Relaxed structures: amorphous As24Si13Ge11.5Se51.5

A learned potential made each cell by melting and quenching, and set its density. DFT then relaxed only the atoms.

A cell of the glass (As20Ge9Se42Si11), relaxed in r2SCAN-D3:
82
Lattice="13.5647 0 0 0 13.5647 0 0 0 13.5647" pbc="T T T"
As 2.403 1.905 0.447
Se 6.277 0.197 0.835
Se 11.281 6.926 1.058
As 13.235 13.259 1.052
Se 7.408 7.601 1.188
Se 2.23 6.149 1.43
Si 11.902 1.607 1.537
Ge 12.002 9.217 1.543
Se 4.468 9.469 1.487
Se 8.971 4.366 1.588
Se 0.753 9.485 1.977
Si 9.267 6.578 2.09
As 6.685 3.995 2.315
Se 13.119 3.365 2.383
Si 6.46 9.171 2.559
As 6.913 1.512 2.678
Se 7.441 11.098 3.093
Se 10.721 1.057 3.461
As 10.864 10.099 3.531
As 3.477 8.742 3.56
Se 4.744 1.548 3.762
Se 12.887 6.464 4.13
Si 12.442 2.334 4.318
Se 9.209 6.964 4.324
As 0.587 9.816 4.384
Se 12.552 11.592 4.368
Se 2.774 10.867 4.517
Si 11.234 7.997 4.642
Se 5.704 8.277 4.576
Se 7.001 4.293 4.716
Se 0.723 1.19 5.053
Ge 6.504 10.709 5.405
Si 5.928 2.428 5.468
As 11.19 3.462 6.066
Se 8.696 9.898 6.288
Se 7.437 0.945 6.377
Ge 13.19 6.623 6.485
Se 1.9 7.357 6.788
Se 11.599 8.348 6.856
Se 4.581 2.832 7.252
Ge 0.21 1.525 7.357
Se 11.378 1.517 7.451
Ge 0.643 11.608 7.529
Se 8.102 6.413 7.617
As 12.436 4.724 7.829
Si 5.858 1.095 8.048
Se 0.999 3.675 7.991
Si 8.035 8.676 8.053
Se 4.656 12.725 8.15
Se 1.441 0.099 8.694
As 5.848 9.285 8.844
As 6.698 11.591 8.784
Si 1.779 7.925 8.975
Se 12.173 11.324 9.054
As 6.742 5.367 9.326
Se 2.165 10.218 9.315
Se 8.344 3.538 9.462
Se 13.275 7.755 9.927
Se 9.354 9.143 9.865
Si 6.88 1.855 10.049
Se 3.308 6.615 9.963
Si 13.561 10.041 10.193
Se 3.435 3.058 10.419
Ge 7.22 8.789 10.859
Se 8.117 0.32 11.191
Ge 6.42 12.152 11.159
Se 7.055 6.507 11.504
As 5.486 2.951 11.641
Se 4.165 12.724 11.721
As 12.589 2.206 11.752
Se 0.421 4.834 12.034
As 3.234 7.503 12.21
Se 0.369 10.446 12.39
Ge 2.513 3.836 12.472
As 0.765 0.629 12.631
Se 7.047 10.372 12.632
As 11.597 10.266 12.915
Ge 4.563 1.104 13.003
As 10.791 2.297 13.128
As 0.937 6.943 13.11
As 4.009 5.526 13.492
Se 11.209 12.542 13.497

A cell of the glass (As18Ge9Se40Si10), relaxed in r2SCAN-D3:
77
Lattice="13.2905 0 0 0 13.2905 0 0 0 13.2905" pbc="T T T"
Se 9.248 4.316 0.147
Se 2.221 12.367 0.25
Si 7.021 4.887 0.58
Se 8.67 12.501 0.765
Se 6.451 7.06 0.954
Ge 10.878 11.662 1.017
Se 2.982 4.477 1.069
Se 10.874 9.4 1.687
As 13.269 9.275 1.764
Ge 1.692 2.618 1.899
Se 12.467 5.396 2.292
Se 3.236 8.568 2.259
As 0.979 11.638 2.253
Se 6.293 3.845 2.459
Se 12.277 12.902 2.568
Ge 5.66 6.101 3.042
Se 3.188 1.112 3.071
As 12.955 3.201 3.173
As 3.129 6.336 3.229
Se 9.813 2.944 3.256
Se 8.991 6.65 3.796
Se 0.044 9.105 4.182
Se 7.365 0.39 4.268
Si 2.325 9.168 4.297
As 0.076 5.213 4.5
Si 9.649 4.727 4.726
Se 6.445 9.081 4.726
Si 8.799 1.977 5.015
Se 9.737 10.679 5.05
Si 2.967 1.891 5.186
Ge 6.901 6.608 5.164
Se 3.166 11.028 5.195
Se 3.707 4.029 5.547
Se 3.06 7.468 5.658
Si 8.594 12.507 5.786
Se 0.821 1.715 5.981
Se 11.487 4.887 6.047
Se 8.028 3.812 6.118
Si 8.046 9.742 6.241
Se 10.069 0.77 6.505
Ge 4.561 9.419 6.486
Se 4.346 0.903 6.743
Se 7.131 11.552 7.284
Se 9.05 8.141 7.517
As 3.867 3.035 7.75
Se 1.004 4.965 8.115
As 1.413 2.557 8.169
Se 6.337 5.539 8.751
Se 12.291 7.686 8.879
As 12.252 11.513 8.962
As 1.298 8.38 9.155
Ge 7.587 7.498 9.305
Se 7.115 1.936 9.398
Se 1.158 10.765 9.634
Se 12.456 0.511 9.686
Se 10.967 4.106 9.672
Si 12.736 5.577 9.701
Se 6.045 9.214 9.734
As 8.989 11.825 10.186
Si 7.095 4.045 10.312
As 10.969 10.503 10.812
Ge 9.198 4.878 11.126
Se 3.495 6.299 11.208
Se 8.962 7.24 11.198
Se 5.543 12.159 11.204
Se 2.271 2.45 11.313
Si 6.807 0.757 11.374
As 7.263 10.49 11.427
As 1.621 7.821 11.588
As 9.06 0.268 11.912
As 13.287 5.978 11.984
As 12.168 0.732 12.077
As 5.582 4.078 12.128
Ge 2.069 4.673 12.148
As 12.375 11.608 12.438
Se 5.69 1.848 12.985
Ge 1.182 1.196 13.098

A cell of the glass (As20Ge9Se41Si10), relaxed in r2SCAN-D3:
80
Lattice="13.4552 0 0 0 13.4552 0 0 0 13.4552" pbc="T T T"
Se 3.895 0.86 0.047
Se 7.975 1.017 0.141
Se 12.308 9.114 0.087
Se 2.225 4.03 0.186
Se 1.535 11.377 0.15
Si 1.826 1.807 0.415
Si 3.542 12.138 0.699
Si 5.804 9.283 0.915
Si 12.55 1.063 1.106
Se 9.222 6.088 1.338
Se 11.216 12.674 1.318
Se 7.975 9.666 1.52
Se 11.038 2.687 1.645
Si 9.649 0.861 1.671
Se 0.07 6.433 1.971
As 6.54 1.111 2.104
As 6.266 3.599 2.299
Se 0.965 1.19 2.435
Ge 12.801 8.659 2.422
Ge 4.504 9.621 2.944
Se 4.179 11.982 2.908
As 1.023 10.306 3.258
Se 8.415 0.588 3.555
Se 2.767 4.384 3.565
As 8.375 6.426 3.578
As 5.932 6.763 3.601
Se 2.53 8.486 3.581
Se 10.988 8.358 3.911
As 7.924 4.053 4.109
Si 4.816 3.611 4.18
Se 5.951 8.927 4.715
Se 4.736 1.476 5.069
Se 12.974 4.922 5.14
Se 9.985 11.587 5.289
As 1.411 3.512 5.409
As 0.066 12.986 5.361
As 6.117 5.122 5.497
As 0.316 10.532 5.616
As 11.391 9.695 5.837
As 1.368 5.74 6.441
Si 11.391 12.939 6.418
Se 10.422 1.543 6.56
Se 8.352 8.132 6.74
Se 3.784 11.304 6.82
Se 9.955 6.527 7.336
Ge 4.487 1.742 7.416
Ge 2.519 8.957 7.695
Ge 0.582 13.431 7.76
Ge 8.699 4.27 7.868
Se 3.757 3.931 8.03
Ge 3.026 13.244 8.089
As 12.907 7.787 8.19
Se 0.165 2.227 8.421
Si 11.327 1.939 8.632
As 0.154 5.401 8.556
Se 7.186 11.206 8.619
As 12.129 12.06 8.567
Se 6.522 1.739 8.676
Si 4.943 10.855 8.809
As 7.79 8.901 9.031
Se 4.517 8.716 9.295
Ge 5.66 3.836 9.501
Se 7.274 5.504 9.456
Se 0.847 9.26 9.532
Se 10.358 3.685 9.647
As 10.897 7.365 9.561
Se 10.049 9.593 9.561
Se 10.973 0.116 9.969
Se 3.998 12.498 10.125
As 1.725 5.936 10.452
As 2.463 3.627 11.244
Se 4.791 4.088 11.649
Se 13.135 5.997 11.711
Ge 2.669 9.901 11.835
Se 0.073 1.253 12.501
Se 5.088 10.92 12.87
Se 2.595 7.765 13.132
Se 6.034 7.367 13.196
Si 0.371 7.392 13.389
As 8.448 7.859 13.425

A cell of the glass (As18Ge9Se40Si10), relaxed in r2SCAN-D3:
77
Lattice="13.2905 0 0 0 13.2905 0 0 0 13.2905" pbc="T T T"
Se 10.876 2.629 0.075
As 3.704 5.761 0.145
Se 3.012 12.013 0.377
Si 11.635 4.759 0.539
As 5.146 2.355 0.568
Ge 7.23 3.747 0.637
Se 10.079 9.543 0.75
Se 8.291 13.15 0.756
Se 6.218 9.893 1.014
Se 5.829 5.699 1.458
Ge 10.115 11.776 1.521
Se 12.109 12.85 1.811
Si 4.343 10.908 1.87
As 2.519 4.555 1.976
Si 7.149 11.696 2.071
Ge 10.556 2.773 2.503
As 4.773 3.738 2.61
Se 8.2 3.347 2.775
Se 11.943 4.78 2.76
Se 2.856 9.507 2.86
Si 9.634 8.982 2.97
Se 5.377 12.516 3.18
Se 8.016 7.555 3.325
Se 8.888 11.244 3.613
As 4.301 7.75 3.653
As 2.215 6.294 3.767
Ge 11.4 0.756 3.93
As 1.355 12.873 3.908
Se 0.37 1.761 4.038
Se 11.374 8.495 4.238
Ge 9.877 6.471 4.735
Se 6.466 4.856 5.533
Se 0.003 11.592 5.502
Se 3.197 13.053 5.495
Se 2.716 4.885 5.647
Se 4.457 8.277 5.983
Se 12.628 4.847 6.439
Ge 4.639 5.989 6.496
Se 9.133 3.24 6.761
Si 1.556 12.434 6.949
Se 9.078 7.194 7.068
Si 7.999 5.271 7.202
Se 8.753 10.648 7.492
Se 6.193 13.1 7.465
As 11.95 1.282 7.611
As 8.611 13.088 7.589
Si 11.18 3.57 7.674
As 1.128 1.304 7.943
Se 2.445 10.689 8.158
As 5.208 1.812 8.387
Si 13.104 5.502 8.6
Se 0.192 7.782 8.572
Se 4.617 5.829 8.85
As 12.031 11.426 8.907
Si 6.72 5.027 9.179
Si 9.957 10.413 9.419
Se 11.034 4.931 9.508
Se 1.469 4.334 9.557
As 11.465 0.362 9.843
Se 6.899 2.816 9.796
As 8.986 0.3 10.025
Ge 1.828 0.577 10.205
Se 10.22 8.312 10.279
Ge 1.926 11.437 10.313
As 4.262 0.913 10.546
Se 5.27 12.004 10.668
As 12.571 8.155 10.77
Se 12.96 10.64 11.038
Se 7.247 6.178 11.083
Se 8.951 11.487 11.127
Ge 13.07 3.254 11.17
As 3.696 10.638 11.805
As 8.732 4.473 12.026
Se 4.036 3.74 12.227
Se 1.077 1.366 12.254
Se 0.183 5.289 12.664
Se 9.867 6.148 13.28

A cell of the glass (As20Ge9Se42Si11), relaxed in r2SCAN-D3:
82
Lattice="13.5647 0 0 0 13.5647 0 0 0 13.5647" pbc="T T T"
As 3.198 6.048 0.007
As 8.864 5.679 0.122
Se 10.308 0.541 0.18
Se 0.128 7.137 0.347
Si 8.676 2.133 0.414
Se 5.717 11.091 0.426
Se 2.454 12.835 0.528
Se 10.184 7.595 0.958
As 13.333 2.046 1.281
Se 5.025 3.954 1.415
As 0.247 13.166 1.481
Se 5.582 7.415 1.838
Se 2.516 9.516 1.784
Se 9.101 10.839 1.845
Se 7.319 0.978 1.851
As 9.147 3.969 1.882
Si 4.833 9.564 1.864
As 3.549 2.13 2.003
As 1.487 3.451 2.325
Si 13.34 7.526 2.612
Ge 6.935 3.223 2.651
Se 12.61 9.619 2.758
Se 11.769 5.909 3.217
Ge 10.104 9.001 3.236
Se 11.012 0.894 3.539
Se 1.132 13.222 3.753
Se 5.395 10.194 3.951
Se 1.461 6.895 4.087
As 5.223 7.733 4.273
Ge 7.741 7.593 4.54
Si 12.997 0.843 4.618
As 0.52 3.026 4.62
Se 4.57 4.494 4.724
Ge 13.329 5.461 4.939
As 6.75 3.534 5.129
Se 8.245 5.325 5.485
Se 5.786 0.178 5.59
Si 10.369 0.248 5.634
Se 9.058 11.957 5.612
Se 12.396 0.072 6.67
Se 9.053 1.752 6.692
Ge 1.826 2.51 6.651
As 7.536 8.934 6.715
Si 7.727 13.445 6.746
Ge 3.699 3.981 6.842
Se 2.422 0.255 6.916
Se 12.326 5.945 7.031
Se 2.603 5.981 7.438
Si 4.583 0.718 7.484
Se 4.47 10.818 7.597
Se 6.006 7.423 7.79
Se 9.62 8.457 7.89
Se 5.052 2.78 8.398
Ge 0.554 5.204 8.437
Se 0.511 2.856 8.569
Si 5.219 12.542 8.884
Se 7.482 12.861 8.93
Si 4.956 9.067 8.997
Se 9.259 5.129 9.325
As 2.87 8.228 9.739
Se 10.866 2.122 10.028
As 8.998 7.543 9.982
As 4.174 6.192 10.277
Se 0.343 5.972 10.666
Se 6.354 9.646 10.689
Se 10.368 11.801 10.671
Se 11.209 8.126 10.878
Se 4.304 12.824 10.931
Si 9.62 3.722 11.092
As 2.388 4.918 11.428
Ge 11.172 0.322 11.562
As 2.355 9.643 11.67
Se 13.531 0.006 11.791
Ge 4.599 10.64 11.939
Se 7.699 2.837 12.007
As 11.109 10.086 12.259
Se 5.254 6.571 12.395
As 0.712 2.195 12.571
Se 10.871 4.69 12.72
As 3.037 1.417 13.241
Si 2.168 8.152 13.535
As 8.963 9.475 13.492

A cell of the glass (As18Ge9Se40Si10), relaxed in r2SCAN-D3:
77
Lattice="13.2905 0 0 0 13.2905 0 0 0 13.2905" pbc="T T T"
As 11.431 6.558 0.063
Se 5.333 0.545 0.229
Ge 0.394 12.86 0.596
Se 3.953 10.395 0.736
Se 1.734 5.463 0.871
Si 5.825 11.699 0.903
Se 11.199 10.293 1.209
As 8.015 6.936 1.726
Se 1.104 8.632 1.696
Se 12.038 1.098 1.881
As 1.74 3.282 1.94
As 8.135 4.461 2.253
Se 4.03 3.862 2.481
Ge 10.553 6.884 2.472
As 13.166 10.489 2.703
Si 4.484 9.942 2.912
Se 10.388 4.482 3.005
Se 6.306 11.346 3.098
Se 4.707 7.69 3.23
Se 8.038 1.373 3.33
As 0.615 7.335 3.648
Se 2.819 0.508 3.698
Si 12.759 1.638 3.944
Se 0.48 3.719 4.002
Se 10.254 11.678 4.102
Se 6.827 5.154 4.236
Ge 4.156 2.408 4.316
Se 2.97 10.442 4.557
Ge 2.818 8.064 4.685
Se 12.695 9.156 4.679
Si 9.454 0.431 4.793
As 0.864 0.024 5.034
As 6.204 1.413 5.258
Se 11.081 1.858 5.513
Se 7.441 9.438 5.474
Si 9.112 10.923 5.928
As 7.205 3.581 6.011
Se 3.246 3.977 6.03
Se 8.489 12.968 6.782
As 5.44 6.769 6.985
As 3.039 7.302 7.089
As 0.757 1.302 7.163
Se 10.251 9.655 7.429
Se 4.724 0.965 7.503
As 5.325 4.315 7.484
As 8.238 8.271 7.455
Si 2.901 2.199 7.554
Ge 5.63 11.048 8.242
Se 3.467 9.285 8.484
Se 12.657 11.534 8.506
As 1.366 12.857 8.85
As 0.551 4.244 9.109
Ge 5.364 7.914 9.213
As 7.256 9.38 9.433
Se 2.668 3.165 9.626
Se 7.452 4.743 9.724
Se 12.27 2.723 10.071
Se 7.622 1.041 10.427
Se 4.667 11.976 10.383
Ge 0.395 0.914 10.74
Si 12.354 10.894 10.665
Se 0.484 6.018 10.754
Se 10.557 9.554 10.939
Se 4.46 6.77 11.127
Si 7.706 3.1 11.41
Ge 9.972 5.775 11.383
Si 6.356 5.643 11.555
Se 0.72 9.722 11.718
Si 6.302 12.89 11.668
Se 11.94 12.879 11.852
Se 9.633 3.518 12.481
Se 8.013 7.027 12.522
Se 1.815 1.183 12.562
Se 5.907 3.746 12.709
Se 7.535 11.267 12.737
As 13.155 4.883 12.777
Ge 12.006 8.874 12.776
